Relaxed structures: amorphous Sc50Y50 oxide

A learned potential made each cell by melting and quenching, and DFT then relaxed it at 0 K.

A cell of the glass, with its volume free (O60Sc20Y20), relaxed in r2SCAN+rVV10:
100
Lattice="11.0976 0 0 0 11.0976 0 0 0 11.0976" pbc="T T T"
Y 6.499 3.63 0.035
Y 6.258 7.073 0.137
Y 3.891 9.357 0.095
O 4.931 5.263 0.207
Y 9.478 5.774 0.233
O 8.482 2.721 0.342
Y 0.96 3.24 0.339
O 2.085 1.159 0.411
O 1.994 6.817 0.509
O 8.101 10.843 0.549
Sc 9.582 1.128 0.707
Sc 0.886 8.492 0.737
O 10.932 10.376 0.942
O 5.176 11.066 0.963
Sc 4.072 1.585 1.219
O 7.477 5.477 1.263
O 8.014 8.197 1.363
O 10.853 4.742 1.641
O 2.432 4.114 1.704
O 5.072 8.246 1.675
Sc 6.636 9.789 1.714
O 5.453 2.873 1.804
O 2.392 9.388 1.898
O 10.957 1.935 1.993
Sc 1.232 0.258 2.242
Sc 1.37 5.929 2.261
Y 4.486 4.691 2.444
O 11.094 7.574 2.376
Y 9.653 9.253 2.57
O 3.118 0.746 2.878
Y 7.63 6.386 3.243
O 3.144 6.25 3.282
Sc 10.972 3.547 3.369
Y 3.658 8.314 3.431
O 7.827 10.408 3.408
O 10.938 10.648 3.695
O 5.919 5.466 4.139
O 0.687 5.301 4.184
O 1.45 2.654 4.337
O 4.078 3.357 4.345
O 8.89 8.013 4.264
O 5.987 8.17 4.278
O 9.025 5.174 4.387
Sc 3.291 1.486 4.645
Y 8.846 0.862 4.72
O 9.992 2.702 4.867
O 2.08 8.095 5.05
Y 2.498 4.63 5.104
Y 10.435 6.743 5.159
Sc 7.485 9.139 5.173
Y 0.71 9.845 5.61
O 7.387 2.479 5.7
O 4.614 0.423 5.804
Y 5.638 3.868 5.769
Sc 5.723 6.853 5.824
O 1.997 0.524 5.9
Sc 8.85 3.956 6.029
Sc 0.545 2.039 6.074
O 10.403 0.386 6.254
O 4.03 5.809 6.277
O 7.777 10.83 6.259
O 7.09 5.182 6.702
O 10.607 8.353 6.662
O 1.732 3.506 6.829
Sc 2.913 7.567 6.817
O 7.271 7.807 6.807
O 4.637 8.481 6.752
Y 6.22 1.074 7.131
O 9.883 5.605 7.09
Sc 3.348 10.779 7.297
O 4.792 2.774 7.467
O 2.013 9.306 7.46
O 10.011 2.886 7.584
Sc 8.148 6.22 8.009
Y 9.283 0.369 8.092
Y 0.57 4.603 8.202
O 1.772 6.502 8.266
Y 6.063 8.81 8.468
Y 0.409 8.296 8.648
O 5.059 10.861 8.623
O 2.346 0.868 8.658
O 7.573 1.703 8.968
Sc 3.544 2.445 8.962
O 7.741 10.202 8.951
O 10.43 10.11 9.271
Sc 9.101 3.1 9.477
O 7.981 4.803 9.573
O 7.734 7.484 9.568
O 2.314 3.894 9.677
O 4.526 7.629 9.736
Sc 1.032 0.123 10.037
O 10.57 1.576 10.108
O 10.635 4.404 10.077
Y 3.18 5.924 10.114
Sc 6.436 0.307 10.226
O 1.853 9.364 10.227
O 4.961 2.071 10.374
Sc 8.709 9.144 10.393
O 10.358 7.703 10.56
O 6.224 9.336 10.721

A cell of the glass, with its volume free (O60Sc20Y20), relaxed in r2SCAN+rVV10:
100
Lattice="10.9558 0 0 0 10.9558 0 0 0 10.9558" pbc="T T T"
O 5.599 0.555 0
Sc 8.477 4.23 0.127
O 7.708 8.275 0.129
O 2.375 9.539 0.34
O 7.955 2.319 0.411
O 10.341 9.402 0.527
O 7.102 5.579 0.63
Y 3.189 7.538 0.644
Y 9.362 0.541 0.68
O 4.527 3.406 0.707
O 5.032 8.978 0.891
Sc 4.046 10.706 0.996
Sc 9.551 7.52 1.145
O 10.883 2.547 1.358
O 1.856 5.778 1.421
O 4.57 6.02 1.417
O 2.204 0.847 1.471
O 9.678 5.324 1.46
Y 6.116 2.069 1.779
Sc 0.466 4.439 1.889
Y 6.277 7.395 1.87
Y 1.053 9.729 2.049
Sc 3.624 4.492 2.375
O 7.56 0.353 2.704
O 4.788 0.502 2.729
O 8.272 7.598 2.703
O 10.266 0.115 2.754
O 10.854 7.993 2.797
O 2.652 8.367 2.766
Sc 0.879 1.578 2.877
O 2.052 3.188 3.169
O 4.943 3.2 3.365
O 7.845 3.303 3.39
Sc 1.494 6.823 3.463
Y 8.852 5.52 3.633
Sc 8.875 1.566 3.66
O 0.169 5.225 3.694
O 5.408 8.619 3.86
O 3.012 5.56 4.007
Y 9.251 9.119 4.017
Sc 6.153 10.45 4.032
O 1.943 0.099 4.106
O 6.634 5.877 4.102
Y 3.626 1.689 4.299
O 10.722 2.112 4.519
Sc 6.222 4.034 4.657
Y 3.349 9.163 4.828
O 8.913 7.176 5.25
O 1.781 7.605 5.342
O 7.455 9.507 5.325
O 4.699 0.028 5.403
O 8.398 0.99 5.441
Y 0.801 3.884 5.36
Y 6.56 7.521 5.593
O 9.596 4.492 5.72
O 10.422 9.811 5.699
O 4.701 4.337 6.008
Y 0.84 0.611 6.057
Y 3.291 5.927 6.061
O 2.57 2.075 6.188
O 7.108 3.372 6.33
Sc 8.909 2.652 6.396
O 4.485 7.729 6.526
Sc 0.524 8.492 6.72
Sc 9.116 6.054 6.802
O 2.2 9.926 6.915
O 0.032 2.453 7.12
O 1.742 4.853 7.135
Y 8.267 10.456 7.204
O 7.111 6.019 7.33
O 10.766 6.817 7.504
Y 4.317 0.28 7.621
Sc 5.902 4.26 7.653
Y 2.928 3.233 8.136
O 8.682 1.714 8.177
O 5.009 2.367 8.185
O 8.03 8.453 8.25
O 6.353 10.823 8.18
O 10.784 9.646 8.339
Sc 4.143 7.553 8.564
O 4.214 5.139 8.704
Sc 10.39 2.57 8.966
O 4.182 9.492 9.062
O 2.652 1.083 9.207
Y 0.625 5.784 9.198
Y 1.816 9.936 9.266
Y 6.813 1.716 9.4
O 9.611 4.414 9.354
O 2.264 7.414 9.397
O 6.815 4.13 9.537
Y 7.573 6.638 9.48
Sc 9.427 9.021 9.671
O 1.313 3.601 9.751
O 5.481 7.162 9.926
O 8.165 10.659 10.023
O 0.023 0.993 10.124
O 9.856 7.02 10.136
Sc 6.276 9.591 10.131
Sc 5.245 4.965 10.643
Sc 1.637 1.896 10.807

A cell of the glass, with its volume free (O60Sc20Y20), relaxed in r2SCAN+rVV10:
100
Lattice="10.969 0 0 0 10.969 0 0 0 10.969" pbc="T T T"
O 1.142 8.842 0
O 1.554 0.763 0.057
Sc 5.4 8.056 0.156
O 4.405 1.02 0.5
Y 8.851 2.813 0.68
O 3.728 9.274 0.68
O 1.962 3.768 0.8
Sc 6.913 5.478 1.044
O 9.059 9.456 0.998
Sc 5.717 2.471 1.064
Sc 3.762 5.039 1.07
O 0.473 6.217 1.241
Y 0.082 10.433 1.215
Y 9.644 7.37 1.457
O 5.225 6.499 1.582
Y 2.276 7.797 1.686
O 9.524 1.011 1.789
Y 2.606 1.859 1.813
O 6.608 1.024 2.228
O 4.323 3.396 2.232
O 7.226 3.658 2.168
O 10.206 3.557 2.292
O 6.564 9.203 2.271
Y 4.773 10.414 2.354
Sc 8.065 10.573 2.389
Sc 0.919 4.713 2.563
O 7.927 6.472 2.621
O 0.251 8.646 2.663
O 2.744 5.746 2.894
O 1.182 0.315 2.963
O 4 8.481 3.341
O 3.857 1.052 3.475
Y 6.134 7.514 3.544
O 1.629 2.945 3.601
Y 8.834 4.747 3.59
Y 10.499 1.72 3.689
Sc 6.814 2.181 3.94
O 10.733 5.765 3.976
O 9.247 10.567 4.035
Y 3.713 3.927 4.318
Sc 0.057 9.457 4.538
O 8.668 2.712 4.606
Sc 2.369 0.881 4.781
O 5.122 5.834 4.76
Y 3.276 7.117 4.873
O 6.543 0.532 4.958
O 5.673 3.141 5.247
O 1.494 8.291 5.49
O 6.947 8.502 5.491
O 0.497 0.335 5.569
O 8.127 5.238 5.583
O 3.1 2.437 5.871
O 2.418 5.28 5.932
Y 0.373 6.138 6.048
O 9.801 8.692 6.042
Y 8.072 10.422 5.983
O 3.458 10.657 5.955
Sc 6.128 4.936 6.317
O 10.929 3.877 6.389
Sc 8.256 7.211 6.359
Y 4.977 1.22 6.454
Sc 9.006 3.432 6.54
O 3.998 7.797 6.851
O 9.159 1.394 7.008
Sc 1.87 3.552 7.03
Sc 2.624 9.285 7.102
O 6.729 6.478 7.444
Sc 0.077 0.639 7.542
O 9.775 6.319 7.587
O 4.725 4.562 7.743
O 6.663 0.071 7.807
O 7.505 3.708 7.937
Y 5.828 8.634 7.858
O 1.401 1.9 8.075
O 1.465 7.344 8.195
O 8.111 8.383 8.209
Y 10.502 8.538 8.252
O 1.168 10.078 8.288
Y 3.486 6.219 8.414
O 4.747 1.919 8.538
O 3.95 10.02 8.728
Sc 8.314 1.213 8.831
O 1.717 4.548 8.851
Sc 5.794 3.472 9.036
Y 8.205 6.087 9.146
O 9.465 10.525 9.055
O 5.048 7.33 9.387
Sc 5.313 0.37 9.658
O 9.877 2.306 9.776
Y 1.037 2.708 9.994
Y 0.853 6.245 10.073
O 9.863 7.447 10.107
Sc 8.227 9.079 10.143
Sc 2.442 10.082 10.136
O 6.366 9.696 10.227
O 6.948 1.904 10.316
O 2.897 6.441 10.837
O 5.438 4.281 10.892
O 8.546 4.873 10.943
O 7.36 7.264 10.929

A cell of the glass, with its volume free (O60Sc20Y20), relaxed in r2SCAN+rVV10:
100
Lattice="11.0531 0 0 0 11.0531 0 0 0 11.0531" pbc="T T T"
Y 1.854 2.698 0.128
O 10.001 9.897 0.297
Y 10.007 4.811 0.389
Y 8.818 8.116 0.447
O 6.04 1.211 0.507
O 3.353 1.175 0.736
O 1.124 5.368 0.746
O 6.782 9.215 0.684
O 1.72 8.656 0.833
Sc 6.465 5.329 0.933
O 8.696 1.217 0.952
O 4.936 6.725 0.983
Sc 10.625 0.52 1.199
O 8.139 3.923 1.418
Sc 3.418 5.279 1.599
O 9.959 6.635 1.609
O 10.84 2.911 1.691
Sc 7.251 11.041 1.67
Sc 0.902 7.169 1.864
Y 3.089 10.25 1.888
Sc 4.64 2.27 1.96
O 2.764 3.351 2.148
O 5.191 4.256 2.15
O 1.152 0.02 2.267
O 7.201 6.241 2.565
Sc 8.988 2.349 2.657
Y 6.122 8.185 2.696
O 8.485 8.715 2.753
O 6.892 1.961 2.865
O 2.188 6.074 3.036
O 4.068 8.792 3.15
O 4.102 0.979 3.344
O 9.661 0.444 3.359
Y 1.039 3.852 3.398
O 6.549 10.4 3.37
Y 9.114 6.82 3.643
O 0.32 8.094 3.635
Y 6.887 4.155 3.659
Sc 0.336 10.107 3.814
O 10.671 5.372 4.316
O 8.887 3.081 4.552
Y 6.095 1.018 4.708
O 0.896 2.02 4.66
Sc 2.746 1.214 4.809
Y 8.346 9.664 4.775
O 2.082 10.39 4.881
O 5.54 3.095 4.99
O 7.643 5.555 5.088
Y 1.341 6.641 5.103
O 6.395 8.492 5.069
Y 4.175 9.049 5.211
O 2.154 4.569 5.346
O 10.471 10.189 5.585
Y 10.019 1.377 5.651
O 4.748 6.473 5.681
O 8.955 7.774 5.791
O 4.442 0.105 5.891
Y 4.277 4.347 6.045
O 7.813 0.374 6.124
Y 9.468 4.815 6.085
Sc 6.841 6.96 6.316
O 2.469 8.133 6.412
O 2.944 2.327 6.609
O 10.488 3.126 7.011
Y 1.189 10.058 6.987
Sc 1.424 3.784 7.083
O 0.3 5.92 7.105
O 8.318 5.983 7.636
Y 3.887 6.94 7.645
Sc 3.943 0.864 7.678
O 10.843 0.627 7.781
O 5.629 4.846 7.894
O 2.949 4.903 7.991
Y 9.863 7.519 8.002
O 5.78 7.798 8.116
Sc 7.522 10.912 8.086
O 2.785 10.545 8.475
O 5.681 0.235 8.623
O 0.446 9.031 8.794
O 8.664 9.353 8.751
Sc 10.317 2.351 8.909
Sc 7.344 5.102 9.066
O 8.548 1.112 9.241
O 3.79 2.104 9.325
O 0.801 3.654 9.341
Sc 4.423 3.945 9.32
Sc 10.189 10.544 9.443
Y 1.441 5.774 9.628
O 3.062 7.415 9.591
O 8.87 3.746 9.717
O 10.34 6.544 9.936
Sc 2.223 9.136 10.003
Y 5.445 8.066 10.346
Sc 4.627 0.52 10.37
O 0.215 1.155 10.445
O 6.196 3.9 10.392
O 7.323 6.537 10.518
O 3.255 4.534 10.748
Sc 7.648 2.425 10.78
O 4.034 9.728 10.908

A cell of the glass, with its volume free (O60Sc20Y20), relaxed in r2SCAN+rVV10:
100
Lattice="11.0219 0 0 0 11.0219 0 0 0 11.0219" pbc="T T T"
Sc 10.519 10.29 0.014
O 2.111 6.083 0.245
Y 6.759 10.173 0.227
Sc 4.386 2.162 0.75
Y 6.797 4.422 0.669
Y 8.78 7.269 0.69
O 4.759 9.513 0.68
O 2.798 3.415 0.761
Y 3.697 7.583 0.923
O 8.787 0.023 0.981
O 9.976 5.305 1.189
O 2.973 0.632 1.272
O 0.424 2.021 1.55
Y 9.281 2.05 1.61
O 5.795 0.847 1.743
Y 1.004 4.485 1.668
O 7.547 8.881 1.769
O 5.164 3.609 1.981
O 7.361 6.158 1.977
O 0.056 10.053 2.101
O 7.874 3.433 2.524
O 2.735 8.96 2.501
Sc 4.345 10.493 2.504
O 4.607 6.714 2.835
Sc 9.04 9.922 2.751
Y 1.448 0.644 2.873
O 1.399 6.412 2.936
Sc 0.777 8.275 3.015
Sc 6.511 7.658 3.102
O 9.737 7.891 3.124
Sc 4.135 4.789 3.252
Y 8.855 5.229 3.413
Y 6.329 2.209 3.5
O 2.427 3.856 3.628
O 5.209 9.095 3.598
O 10.789 4.132 3.687
O 9.202 1.049 3.76
O 3.449 0.646 4.001
Sc 3.606 8.041 4.261
O 8.024 9.588 4.381
O 5.18 3.735 4.545
Sc 1.194 5.337 4.659
O 7.272 6.559 4.679
O 1.594 8.886 4.808
O 1.137 1.178 5.23
Y 10.282 2.515 5.159
O 3.13 6.167 5.159
O 6.44 1.038 5.352
Y 3.131 2.636 5.422
O 8.572 4.14 5.423
Y 8.821 7.955 5.438
Sc 8.149 0.166 5.563
O 10.68 6.573 5.659
Sc 2.701 10.687 5.783
O 4.131 9.3 5.992
Y 6.252 4.938 6.087
O 1.452 4.132 6.359
Sc 0.818 8.169 6.525
O 9.443 1.248 6.76
O 10.199 9.24 6.822
O 3.768 1.053 6.867
O 4.387 3.811 6.907
Sc 3.193 5.439 7.102
O 7.397 10.079 7.082
Sc 5.562 10.982 7.099
Y 9.295 5.317 7.229
O 1.821 9.811 7.438
O 4.918 6.521 7.497
O 8.168 7.2 7.473
O 1.931 7.014 7.787
Y 0.219 0.288 7.897
O 7.238 4.605 7.931
Y 3.728 8.395 7.928
O 6.213 1.471 8.329
O 9.853 3.522 8.298
Sc 0.882 3.888 8.414
O 1.258 2.01 8.539
Sc 4.547 2.542 8.509
Y 8.707 9.113 8.477
Y 8.282 2.049 8.624
O 4.891 9.976 8.815
O 2.8 4.465 8.858
O 10.78 5.815 8.949
Y 6.571 6.527 9.036
O 9.454 0.036 9.329
Sc 1.097 7.098 9.797
O 3.548 1.546 9.945
O 2.704 8.358 10.026
O 7.448 8.422 10.1
O 1.068 0.014 10.212
O 5.236 3.457 10.299
Sc 9.732 4.519 10.288
O 8.075 5.713 10.344
Y 3.253 10.448 10.295
O 0.508 3.685 10.512
O 10.49 8.362 10.464
Sc 3.623 4.797 10.557
Sc 1.587 2.001 10.673
O 8.433 2.93 10.746
O 5.09 6.195 10.794
